Relaxed structures: amorphous Ta37Hf35Al28 oxide

A learned potential made each cell by melting and quenching, and DFT then relaxed it at 0 K.

A cell of the glass, with its volume free (Al10Hf12O69Ta12), relaxed in r2SCAN+rVV10:
103
Lattice="10.8655 0 0 0 10.8655 0 0 0 10.8655" pbc="T T T"
O 8.689 2.649 0.235
O 5.033 8.598 0.183
O 5.883 5.238 0.281
O 4.232 0.574 0.384
O 3.566 4.067 0.366
Al 6.023 0.969 0.601
Ta 3.547 9.565 0.634
O 2.246 8.087 0.867
O 6.758 10.292 0.901
Hf 0.388 9.607 1.276
Al 0.128 5.197 1.383
O 9.278 9.251 1.441
O 10.705 3.433 1.468
O 10.852 0.801 1.565
O 2.203 10.531 1.811
O 6.79 1.947 1.855
Al 8.322 2.918 1.926
O 1.762 5.633 2.046
Ta 6.16 5.631 2.098
O 7.703 4.544 2.165
O 4.194 6.237 2.222
Ta 7.637 9.286 2.191
Ta 3.225 4.383 2.354
O 10.038 6.069 2.544
O 6.842 7.482 2.491
O 2.209 2.858 2.56
O 5.124 3.882 2.58
O 4.02 9.138 2.603
O 0.601 8.338 2.803
Hf 2.675 7.467 3.031
O 4.405 1.235 3.063
Hf 0.412 2.168 3.135
O 9.169 2.079 3.199
Al 5.735 2.341 3.193
O 7.538 10.63 3.482
Ta 3.283 10.721 3.626
O 8.789 8.328 3.866
Ta 10.348 7.206 3.962
O 6.091 5.691 4.126
O 1.629 0.741 4.22
O 3.269 4.638 4.319
O 0.078 3.768 4.463
O 2.183 9.167 4.497
O 6.766 2.314 4.551
O 1.279 6.502 4.578
Ta 8.51 0.944 4.696
O 3.841 7.323 4.701
O 10.151 0.091 4.838
Hf 7.319 7.163 4.763
O 9.114 6.051 5.068
O 4.349 10.503 5.185
Al 0.828 10.196 5.305
O 6.632 8.877 5.529
Hf 1.588 4.669 5.592
Hf 4.668 5.706 5.617
Al 9.474 4.241 5.699
O 0.077 8.449 5.67
O 8.985 2.483 5.81
O 7.389 0.454 6.215
O 2.359 2.875 6.234
Hf 2.509 8.025 6.236
O 5.098 3.837 6.433
O 6.322 6.547 6.475
Ta 5.751 10.23 6.49
Hf 6.992 2.694 6.603
O 2.886 5.917 6.629
O 7.955 4.49 6.68
O 1.787 10.197 6.834
O 5.188 1.378 6.867
O 10.811 4.583 6.875
O 4.196 8.547 7.131
Ta 3.847 2.628 7.265
Al 10.438 8.097 7.343
O 9.607 6.635 7.914
O 9.576 9.451 7.885
O 1.257 7.834 7.952
Hf 7.555 6.051 8.081
O 5.803 10.089 8.353
O 7.519 2.336 8.457
Al 2.091 10.705 8.486
O 3.19 1.267 8.646
O 6.05 4.817 8.772
Ta 10.56 4.988 8.827
O 3.767 3.664 8.895
O 1.506 5.399 8.877
Hf 5.037 8.338 9.029
O 6.775 7.539 9.057
O 0.635 0.438 9.268
O 10.635 3.175 9.33
Al 10.155 10.107 9.317
O 8.631 4.955 9.501
O 3.748 6.664 9.571
O 2.938 9.506 9.588
Hf 1.694 7.191 9.824
Hf 7.24 3.515 9.918
Al 4.572 5.094 9.868
O 9.33 0.38 10.333
O 0.239 8.875 10.283
Ta 3.48 2.27 10.373
O 5.599 2.337 10.408
Ta 10.534 1.798 10.69
O 0.081 6.002 10.672
O 1.745 2.053 10.829

A cell of the glass, with its volume free (Al9Hf11O68Ta13), relaxed in r2SCAN+rVV10:
101
Lattice="10.7865 0 0 0 10.7865 0 0 0 10.7865" pbc="T T T"
O 9.258 3.556 0.034
O 10.034 10.335 0.022
Al 6.322 0.093 0.223
Ta 5.856 5.931 0.229
Ta 2.868 4.253 0.334
O 7.755 6.828 0.419
O 0.931 4.124 0.466
O 1.261 7.784 0.588
O 4.828 0.4 0.99
O 3.897 6.004 0.999
O 1.416 0.019 1.165
O 7.207 9.827 1.307
O 9.649 1.535 1.537
O 6.56 4.75 1.537
Ta 3.282 10.432 1.629
O 5.746 7.325 1.731
O 9.521 8.482 1.849
Ta 9.967 3.647 1.867
Ta 7.617 8.106 1.853
Hf 10.375 10.461 2.068
O 2.983 3.785 2.216
O 10.184 5.482 2.184
Hf 0.459 7.211 2.491
O 3.673 8.846 2.48
O 5.629 2.481 2.646
O 3.358 1.158 2.95
O 0.591 2.827 2.871
O 8.45 3.537 3.02
O 2.187 6.47 3.027
Hf 4.059 6.94 3.039
Ta 6.579 3.956 3.254
O 0.762 9.189 3.284
O 7.551 7.458 3.602
Ta 2.268 2.732 3.697
O 6.802 0.176 3.908
O 5.231 5.295 3.868
O 9.544 10.598 3.902
Ta 5.262 1.182 4.155
O 10.236 7.312 4.349
Al 10.336 9.091 4.638
O 1.494 1.038 4.681
O 4.362 10.428 4.706
O 6.541 2.704 4.894
Al 8.131 10.645 4.938
O 3.983 2.598 5.035
O 1.724 3.831 5.129
O 4.102 7.294 5.069
O 7.487 4.939 5.193
Hf 8.476 6.833 5.299
O 8.626 8.997 5.517
O 9.781 3.728 5.861
Hf 5.476 5.877 5.894
O 8.304 1.233 6.07
Ta 8.062 3.122 6.106
O 2.568 9.491 6.189
Ta 1.385 0.248 6.308
O 10.75 9.798 6.294
O 1.49 6.709 6.432
O 6.79 7.142 6.423
O 5.506 0.951 6.461
Al 0.642 3.688 6.498
Al 4.262 10.314 6.452
Ta 3.089 7.622 6.753
Ta 4.373 2.584 6.953
O 0.778 1.97 7.051
O 5.539 4.158 7.077
O 9.542 7.037 7.055
O 3.178 0.891 7.22
O 7.063 9.805 7.253
O 4.169 6.254 7.403
O 4.611 8.907 7.46
Hf 8.981 9.136 7.631
O 2.848 3.287 7.788
O 7.687 3.032 7.966
O 0.443 4.562 8.038
Hf 6.967 0.796 8.18
Hf 0.432 6.685 8.153
O 8.939 0.27 8.545
Al 6.064 8.659 8.5
O 5.363 2.209 8.619
O 2.168 7.913 8.628
O 1.415 0.043 8.702
Ta 1.877 1.877 8.804
O 7.741 8.004 8.847
Al 6.107 3.858 8.856
O 10.487 8.502 8.911
O 7.016 5.303 9.405
O 6.015 10.201 9.431
O 0.188 2.383 9.499
O 9.937 5.895 9.64
Al 8.323 6.512 9.559
Al 10.623 4.232 9.774
O 2.345 5.612 9.833
O 5.177 7.441 9.795
O 4.869 4.385 10.175
Hf 0.964 9.46 10.164
O 7.312 1.396 10.319
Hf 9.304 1.397 10.324
O 2.835 2.466 10.328
Hf 3.167 7.424 10.35
O 3.073 9.469 10.632

A cell of the glass, with its volume free (Al10Hf12O69Ta12), relaxed in r2SCAN+rVV10:
103
Lattice="10.6935 0 0 0 10.6935 0 0 0 10.6935" pbc="T T T"
Hf 0.941 4.608 0.029
O 2.927 5.319 0.055
O 6.669 10.024 0.122
O 0.362 6.839 0.443
O 7.165 6.775 0.599
O 9.189 0.701 0.864
Hf 8.816 2.87 0.877
O 0.785 9.75 0.886
Ta 6.299 8.439 1.263
O 3.351 1.574 1.364
O 2.842 7.287 1.409
Al 0.123 0.563 1.546
O 7.001 3.469 1.464
O 0.102 2.414 1.554
O 4.949 5.029 1.605
Ta 0.883 8.102 1.833
O 4.665 9.365 1.947
Hf 5.1 2.936 1.981
O 1.386 4.623 2.038
Al 4.17 0.3 2.206
O 8.955 4.608 2.23
Ta 3.185 5.453 2.193
Hf 6.939 5.431 2.321
O 5.569 7.24 2.65
O 9.921 8.617 2.696
O 7.417 9.051 2.782
O 5.509 1.215 2.899
O 3.381 3.617 3.019
O 2.155 8.969 3.015
O 0.839 0.723 3.149
Hf 1.47 2.772 3.161
O 0.754 6.677 3.362
O 8.072 6.572 3.543
Ta 4.003 8.259 3.537
O 6.158 4.144 3.801
Hf 9.822 5.327 3.825
O 3.482 6.403 3.799
O 3.672 10.564 3.843
Ta 8.664 8.463 4.127
O 0.238 3.735 4.393
Hf 1.823 10.444 4.644
O 5.271 8.912 4.826
O 2.186 1.893 4.923
O 7.064 1.405 4.966
Al 0.914 7.501 4.99
O 0.182 9.168 4.984
Hf 5.234 0.434 5.092
O 8.493 3.821 5.133
O 9.814 6.967 5.149
O 2.666 8.404 5.22
O 8.522 9.869 5.425
O 4.783 2.449 5.51
Ta 6.616 3.277 5.461
O 7.574 7.57 6.085
O 9.622 1.317 6.171
O 1.633 6.422 6.2
O 4.849 6.732 6.349
Ta 9.977 3.179 6.422
O 3.753 0.442 6.501
Al 7.811 0.631 6.482
Ta 3.043 2.341 6.65
Al 3.169 7.368 6.622
O 1.392 10.606 6.586
O 6.282 10.256 6.7
O 1.171 3.452 6.815
Ta 5.964 8.343 6.849
O 3.386 4.266 6.868
O 9.542 5.142 6.926
Al 9.046 6.833 6.868
Hf 10.231 10.031 6.881
O 6.108 4.37 6.979
O 7.174 2.159 7.237
Al 1.76 5.1 7.393
O 10.223 8.061 7.376
Al 4.701 5.339 7.493
O 3.944 8.709 7.579
O 3.105 6.237 8.117
O 8.522 10.602 8.089
O 9.595 3.07 8.205
O 2.294 1.521 8.268
O 4.486 2.499 8.306
Hf 2.555 10.091 8.268
O 6.599 7.883 8.503
O 0.504 9.892 8.739
Al 9.366 4.811 8.755
O 0.658 5.389 8.82
O 8.874 6.632 8.848
Hf 6.427 3.058 8.852
O 7.534 4.658 9.231
O 5.235 5.789 9.179
Hf 10.644 7.979 9.388
Al 7.041 6.389 9.467
O 2.137 8.156 9.45
O 3.549 0.04 9.887
Ta 3.441 1.918 9.923
O 7.741 1.912 9.986
Ta 3.56 6.936 9.952
Ta 8.24 10.615 10.019
O 1.925 2.976 10.272
O 9.153 9.004 10.257
O 9.697 4.225 10.46
O 5.12 2.696 10.612
O 4.948 7.967 10.588

A cell of the glass, with its volume free (Al9Hf12O70Ta13), relaxed in r2SCAN+rVV10:
104
Lattice="10.925 0 0 0 10.925 0 0 0 10.925" pbc="T T T"
O 2.512 7.272 0.06
O 6.047 7.312 0.059
O 9.035 7.435 0.085
O 0.396 9.306 0.05
Hf 0.25 3.303 0.294
Al 6.602 5.602 0.335
O 9.175 0.423 0.54
O 10.904 5.342 0.633
Ta 5.762 9.086 0.556
Hf 9.401 9.378 0.78
O 0.781 1.541 1.006
O 4.041 9.01 1.214
O 3.994 2.509 1.349
O 5.177 5.084 1.327
Hf 1.987 9.198 1.392
O 7.972 5.299 1.455
Hf 1.898 5.737 1.513
Ta 9.727 6.498 1.722
O 1.652 3.756 1.833
O 9.806 3.112 2.014
O 0.652 7.342 2.018
O 2.448 0.075 2.25
O 6.625 9.427 2.205
Hf 10.032 1.095 2.255
O 10.813 10.053 2.359
O 9.058 8.213 2.471
Hf 2.473 2.06 2.609
O 7.144 2.524 2.763
O 3.221 6.388 2.817
Ta 8.287 4.018 2.956
Al 4.836 5.624 2.992
O 9.429 5.706 3.332
O 5.859 7.03 3.399
O 2.127 8.921 3.419
O 8.87 0.177 3.605
O 0.98 5.334 3.73
O 4.008 1.167 3.773
O 0.536 1.761 3.807
O 4.694 4.089 3.894
Al 3.104 10.45 3.851
Ta 6.134 8.798 4.017
Hf 9.992 9.2 4.066
O 4.456 9.383 4.082
Hf 5.786 1.982 4.256
O 7.171 4.549 4.384
Hf 1.859 7.19 4.4
O 2.385 3.221 4.556
O 9.54 3.552 4.623
O 6.407 10.922 4.627
Ta 0.554 3.827 4.74
O 0.077 7.833 4.98
O 8.082 8.854 5.097
Al 0.629 0.869 5.378
O 3.113 5.923 5.418
O 2.117 10.838 5.378
Hf 8.147 0.258 5.564
O 10.243 10.662 5.605
O 7.588 2.119 5.676
Ta 3.884 4.056 5.767
O 5.787 7.977 5.944
O 5.033 2.6 5.985
O 2.897 8.238 5.989
Hf 8.032 4.105 6.119
O 0.362 5.01 6.252
O 0.566 2.297 6.401
Al 4.206 7.085 6.366
Al 7.499 7.824 6.443
O 7.774 6.087 6.527
O 5.067 5.422 6.608
Al 2.532 9.747 6.727
O 2.792 3.561 7.246
O 7.896 10.532 7.495
O 3.833 10.498 7.655
O 6.801 3.981 7.765
O 9.322 3.989 7.85
Al 1.53 2.547 7.871
O 1.194 9.48 7.861
Ta 0.017 5.115 8.079
Hf 6.264 5.995 8.15
O 4.327 7.245 8.229
O 7.428 7.831 8.23
O 1.767 5.989 8.472
O 10.027 6.619 8.517
O 1.818 1.056 8.723
O 10.16 0.772 8.977
O 0.742 3.595 9.132
Ta 8.378 0.022 9.239
O 7.446 1.662 9.242
Ta 3.735 0.37 9.316
Al 8.852 7.66 9.269
O 9.665 9.307 9.296
Ta 0.62 10.385 9.338
Ta 7.877 3.514 9.362
O 4.893 5.197 9.548
Ta 3.226 6.312 9.534
O 4.194 2.23 9.564
O 7.575 5.537 9.692
O 5.145 10.462 10.206
O 9.357 3.34 10.423
O 2.438 10.322 10.355
O 7.551 9.695 10.539
O 2.84 4.712 10.747
O 6.472 3.585 10.762
Ta 4.54 3.583 10.889

A cell of the glass, with its volume free (Al9Hf12O70Ta13), relaxed in r2SCAN+rVV10:
104
Lattice="10.8594 0 0 0 10.8594 0 0 0 10.8594" pbc="T T T"
O 0.148 6.109 0.048
O 4.689 0.62 0.177
O 9.506 8.694 0.207
O 8.346 5.806 0.542
Ta 7.901 7.679 0.477
O 3.902 8.893 0.579
Ta 4.148 2.51 0.673
Ta 5.571 9.943 0.716
Ta 7.003 4.148 0.892
O 8.826 0.814 1.015
O 5.987 7.918 0.995
Ta 4.251 6.915 1.135
O 1.612 9.754 1.161
Hf 0.65 7.768 1.313
Hf 10.448 1.898 1.431
O 9.172 3.649 1.412
O 2.918 3.693 1.458
O 5.548 5.291 1.483
O 6.344 2.544 1.588
O 2.452 7.058 1.722
O 1.688 1.416 1.873
O 8.119 7.672 2.385
O 6.09 10.43 2.394
O 4.137 1.809 2.59
O 10.424 6.458 2.593
O 7.485 4.718 2.821
O 0.491 3.508 2.863
Ta 1.445 10.553 2.89
O 0.096 8.921 2.986
O 10.539 0.602 3.145
O 4.58 6.674 3.119
Ta 2.348 2.884 3.226
Hf 5.984 1.356 3.332
Hf 9.599 4.723 3.262
O 2.731 9.408 3.648
O 3.891 4.121 3.744
Ta 5.574 4.938 3.674
Ta 9.417 7.887 3.785
O 8.013 1.404 3.869
O 8.477 9.452 4.132
Al 9.189 0.157 4.191
O 2.266 1.049 4.209
O 6.295 3.208 4.408
Hf 3.506 7.76 4.413
O 1.583 6.949 4.564
O 8.938 6.188 4.692
O 9.45 3.584 4.945
Al 7.923 2.752 5.008
O 5.109 8.668 5.016
O 5.476 0.732 5.153
O 1.961 3.202 5.168
O 5.791 5.79 5.273
O 10.297 8.168 5.621
O 9.836 0.082 5.823
Al 2.675 1.405 5.938
Al 4.959 10.081 5.892
O 0.171 5.467 6.306
Ta 1.119 7.211 6.341
O 3.091 7.425 6.427
O 3.336 10.588 6.397
O 7.504 1.987 6.515
Hf 0.62 3.482 6.626
O 4.075 2.162 6.826
O 7.615 7.44 6.846
Al 5.79 1.414 6.869
Hf 9.088 6.15 6.851
Al 6.185 6.006 6.98
O 1.297 1.467 7.055
O 1.233 9.148 7.072
Ta 10.166 9.702 7.155
O 7.578 4.815 7.284
O 5.88 10.462 7.39
O 5.387 7.476 7.666
O 9.845 2.948 7.774
O 4.703 5.112 7.768
Al 2.631 9.905 7.82
O 10.264 7.642 7.916
O 1.949 3.634 8.104
O 1.665 6.435 8.186
O 8.599 9.62 8.23
O 5.972 2.489 8.322
Ta 7.982 2.815 8.262
Hf 6.819 8.746 8.252
Hf 3.643 6.824 8.395
O 10.653 0.04 8.527
Hf 4.095 3.359 8.467
O 9.871 5.424 8.782
O 3.46 8.781 8.905
Hf 1.141 1.665 9.146
O 8.239 1.278 9.197
Al 0.342 6.911 9.257
O 2.287 10.841 9.287
O 7.311 7.298 9.566
O 3.016 2.345 9.976
O 7.957 3.84 9.998
O 1.172 8.207 10.18
Hf 9.233 10.692 10.197
O 3.891 6.218 10.318
Al 2.459 9.429 10.407
O 7.068 9.751 10.398
O 0.151 3.197 10.479
O 5.241 3.657 10.471
Ta 9.831 4.658 10.487
O 0.139 0.762 10.722

A cell of the glass, with its volume free (Al10Hf12O69Ta12), relaxed in r2SCAN+rVV10:
103
Lattice="10.925 0 0 0 10.925 0 0 0 10.925" pbc="T T T"
O 3.896 8.808 0.024
Ta 4.598 10.474 0.074
O 6.233 1.033 0.24
Al 4.592 4.871 0.164
O 3.598 3.495 0.259
O 8.41 6.241 0.339
Hf 9.304 9.974 0.331
Al 10.652 3.646 0.487
O 10.207 0.831 0.717
O 0.174 5.27 0.752
O 3.752 6.277 0.9
Hf 7.722 4.351 1.404
Hf 10.15 6.741 1.497
O 8.003 10.625 1.808
O 1.225 7.75 1.931
O 5.157 10.464 1.883
O 7.93 2.353 2.145
Ta 6.465 0.896 2.207
Al 9.588 1.55 2.197
O 10.561 3.096 2.256
O 9.778 8.914 2.366
O 6.038 4.382 2.532
O 8.609 5.608 2.641
Hf 2.883 6.83 2.64
O 4.241 8.324 2.939
O 1.848 5.041 3.14
O 5.005 1.799 3.151
O 6.957 8.569 3.197
O 1.92 2.174 3.44
Al 0.528 8.27 3.515
O 9.734 0.414 3.559
O 10.545 6.761 3.57
Ta 8.498 9.64 3.648
Ta 0.811 3.742 3.877
O 7.024 0.188 3.984
O 4.545 6.151 3.976
Ta 3.456 1.363 4.142
O 3.188 10.505 4.181
Ta 5.939 4.801 4.343
Ta 5.462 7.973 4.255
O 2.03 7.751 4.424
Hf 8.944 6.118 4.583
O 0.4 9.654 4.637
O 10.538 2.227 4.9
O 7.769 4.288 4.917
O 8.882 8.193 4.903
O 10.286 4.579 5.021
O 6.718 6.536 4.982
O 5.075 3.558 5.354
Ta 10.61 0.408 5.463
O 1.9 3.736 5.532
Hf 2.274 9.281 5.716
O 8.859 10.455 5.714
Al 7.174 0.182 5.762
O 4.346 8.494 5.791
O 6.684 9.241 5.831
O 3.775 1.615 5.968
O 7.416 1.954 6.025
Hf 9.057 3.081 6.031
O 1.511 0.407 6.072
O 8.846 6.469 6.621
O 3.925 5.838 6.732
Al 8.217 8.222 6.653
Ta 2.308 4.92 6.916
O 5.884 0.297 6.968
O 0.744 5.893 7.029
Hf 5.508 2.401 7.063
O 10.047 1.327 7.212
Al 2.798 0.896 7.344
O 1.008 8.734 7.252
O 3.438 10.173 7.322
Ta 5.235 9.381 7.421
Al 10.03 5.64 7.579
O 6.066 4.259 7.736
O 9.221 4.045 7.816
O 6.738 7.967 7.8
Hf 5.49 6.252 7.966
O 9.186 8.596 8.175
O 4.013 1.9 8.376
O 2.352 3.971 8.452
O 4.386 7.996 8.515
O 1.558 1.119 8.556
O 6.875 2.13 8.711
Ta 0.323 8.275 8.924
O 7.326 5.947 8.993
O 10.151 6.517 9.062
Hf 7.557 3.938 9.223
Hf 10.626 1.07 9.256
O 5.645 10.339 9.277
Al 6.955 0.63 9.587
O 4.449 5.804 9.576
O 1.836 7.496 9.646
O 8.651 0.297 9.664
Ta 8.353 7.427 9.695
O 0.093 10.066 9.688
Hf 2.662 2.447 9.868
Al 3.537 7.31 10.116
O 0.609 2.671 10.275
O 7.629 8.895 10.583
O 8.938 3.565 10.773
O 10.06 8.118 10.797
O 3.186 0.692 10.861
O 6.316 4.318 10.854
